Relaxed crystal structures

SbAsTe3 (R3m), relaxed in rev-vdW-DF2:
{"group": "R3m", "cell": {"a": 4.199, "c": 29.858}, "sites": [["Te", "3a", 0, 0, 0], ["As", "3a", 0, 0, 0.3939], ["Te", "3a", 0, 0, 0.7787], ["Sb", "3a", 0, 0, 0.5985], ["Te", "3a", 0, 0, 0.2055]]}

Pt3(NH3)2(As2)3 (P21/c), relaxed in rev-vdW-DF2:
{"group": "P2_1/c", "cell": {"a": 12.834, "b": 6.049, "c": 6.055, "beta": 103.12}, "sites": [["Pt", "2a", 0, 0, 0], ["Pt", "4e", 0.2353, 0.5037, 0.1035], ["As", "4e", 0.0562, 0.6163, 0.9089], ["As", "4e", 0.1847, 0.3885, 0.4708], ["As", "4e", 0.3015, 0.6187, 0.758], ["N", "4e", 0.3979, 0.3958, 0.2774], ["H", "4e", 0.4, 0.2248, 0.295], ["H", "4e", 0.4123, 0.4654, 0.437], ["H", "4e", 0.4588, 0.442, 0.2009]]}

PtAs2 (Pa-3), relaxed in rev-vdW-DF2:
{"group": "Pa-3", "cell": {"a": 6.035}, "sites": [["Pt", "4a", 0, 0, 0], ["As", "8c", 0.3834, 0.3834, 0.3834]]}

Ir9(NH3)2(AsS)9 (P21), relaxed in rev-vdW-DF2:
{"group": "P2_1", "cell": {"a": 29.789, "b": 5.834, "c": 5.834, "beta": 95.19}, "sites": [["Ir", "2a", -0.0002, 0.5099, 0.7544], ["As", "2a", 0.0229, 0.6265, 0.3793], ["S", "2a", 0.0228, 0.8934, 0.8752], ["As", "2a", 0.0761, 0.3875, 0.907], ["As", "2a", 0.0763, 0.1248, 0.4062], ["Ir", "2a", 0.1002, 0.5085, 0.3009], ["Ir", "2a", 0.0997, 0, 0.8011], ["S", "2a", 0.122, 0.6181, 0.6952], ["S", "2a", 0.1218, 0.8892, 0.1953], ["As", "2a", 0.1748, 0.384, 0.2114], ["As", "2a", 0.1743, 0.1202, 0.7114], ["Ir", "2a", 0.1983, 0.5065, 0.8383], ["Ir", "2a", 0.1982, -0.0028, 0.338], ["S", "2a", 0.2204, 0.6164, 0.4643], ["S", "2a", 0.2202, 0.8871, 0.9645], ["As", "2a", 0.2724, 0.3833, 0.9951], ["As", "2a", 0.2724, 0.1201, 0.495], ["Ir", "2a", 0.2965, 0.5073, 0.3903], ["Ir", "2a", 0.2963, -0.0038, 0.8901], ["S", "2a", 0.3189, 0.614, 0.7845], ["S", "2a", 0.3188, 0.8893, 0.2846], ["As", "2a", 0.3702, 0.3863, 0.2954], ["As", "2a", 0.3701, 0.1168, 0.7954], ["Ir", "2a", 0.3924, 0.5066, 0.917], ["Ir", "2a", 0.3924, 0.9965, 0.417], ["S", "2a", 0.417, 0.615, 0.5499], ["S", "2a", 0.417, 0.8881, 0.0498], ["N", "2a", 0.4587, 0.4002, 0.0478], ["N", "2a", 0.4587, 0.1029, 0.5478], ["H", "2a", 0.4585, 0.2239, 0.0722], ["H", "2a", 0.4584, 0.2792, 0.5722], ["H", "2a", 0.4647, 0.4777, 0.2065], ["H", "2a", 0.4647, 0.0255, 0.7066], ["H", "2a", 0.4852, 0.4397, 0.9518], ["H", "2a", 0.4852, 0.0634, 0.452]]}

RuIr8(NH3)2(AsS)8(S2) (P21/c), relaxed in rev-vdW-DF2:
{"group": "P2_1/c", "cell": {"a": 29.694, "b": 5.816, "c": 5.815, "beta": 94.81}, "sites": [["Ru", "2c", 0, 0.5, 0], ["S", "4e", 0.0217, 0.6207, 0.6302], ["As", "4e", 0.075, 0.3816, 0.1636], ["Ir", "4e", 0.0983, 0.5058, 0.559], ["S", "4e", 0.1208, 0.6139, 0.9523], ["As", "4e", 0.1729, 0.3825, 0.4684], ["Ir", "4e", 0.197, 0.5049, 0.0941], ["S", "4e", 0.2192, 0.6145, 0.7196], ["As", "4e", 0.2714, 0.3817, 0.2492], ["Ir", "4e", 0.2956, 0.5058, 0.6437], ["S", "4e", 0.3182, 0.6122, 0.0374], ["As", "4e", 0.3695, 0.3849, 0.5468], ["Ir", "4e", 0.3919, 0.5051, 0.1676], ["S", "4e", 0.4167, 0.6131, 0.7993], ["N", "4e", 0.4585, 0.399, 0.2968], ["H", "4e", 0.4583, 0.2222, 0.3209], ["H", "4e", 0.4644, 0.4765, 0.4561], ["H", "4e", 0.485, 0.4393, 0.2]]}

Rh9(NH3)2(AsS)9 (P21), relaxed in rev-vdW-DF2:
{"group": "P2_1", "cell": {"a": 29.758, "b": 5.826, "c": 5.821, "beta": 95.14}, "sites": [["Rh", "2a", -0.0003, 0.5099, 0.7542], ["As", "2a", 0.0226, 0.625, 0.3785], ["S", "2a", 0.0229, 0.8938, 0.8747], ["As", "2a", 0.0762, 0.3882, 0.9051], ["As", "2a", 0.0765, 0.1241, 0.4051], ["Rh", "2a", 0.1, 0.5083, 0.3002], ["Rh", "2a", 0.0997, 0.0005, 0.8005], ["S", "2a", 0.122, 0.6171, 0.6946], ["S", "2a", 0.1217, 0.8905, 0.1951], ["As", "2a", 0.1748, 0.3841, 0.212], ["As", "2a", 0.1744, 0.1198, 0.7124], ["Rh", "2a", 0.1982, 0.506, 0.8378], ["Rh", "2a", 0.1981, -0.0024, 0.3376], ["S", "2a", 0.2203, 0.6151, 0.4633], ["S", "2a", 0.22, 0.8881, 0.9638], ["As", "2a", 0.2724, 0.3835, 0.9924], ["As", "2a", 0.2724, 0.1199, 0.4921], ["Rh", "2a", 0.2962, 0.5069, 0.3882], ["Rh", "2a", 0.296, -0.0034, 0.888], ["S", "2a", 0.3187, 0.6122, 0.7826], ["S", "2a", 0.3187, 0.891, 0.2827], ["As", "2a", 0.37, 0.3875, 0.2951], ["As", "2a", 0.3699, 0.1156, 0.7951], ["Rh", "2a", 0.3922, 0.5056, 0.9148], ["Rh", "2a", 0.3922, 0.9976, 0.4148], ["S", "2a", 0.4167, 0.6131, 0.5453], ["S", "2a", 0.4166, 0.89, 0.0453], ["N", "2a", 0.4587, 0.4003, 0.0471], ["N", "2a", 0.4586, 0.1027, 0.5472], ["H", "2a", 0.4583, 0.2242, 0.0727], ["H", "2a", 0.4583, 0.2788, 0.5728], ["H", "2a", 0.464, 0.4797, 0.2053], ["H", "2a", 0.464, 0.0232, 0.7054], ["H", "2a", 0.4852, 0.44, 0.9518], ["H", "2a", 0.4852, 0.063, 0.452]]}
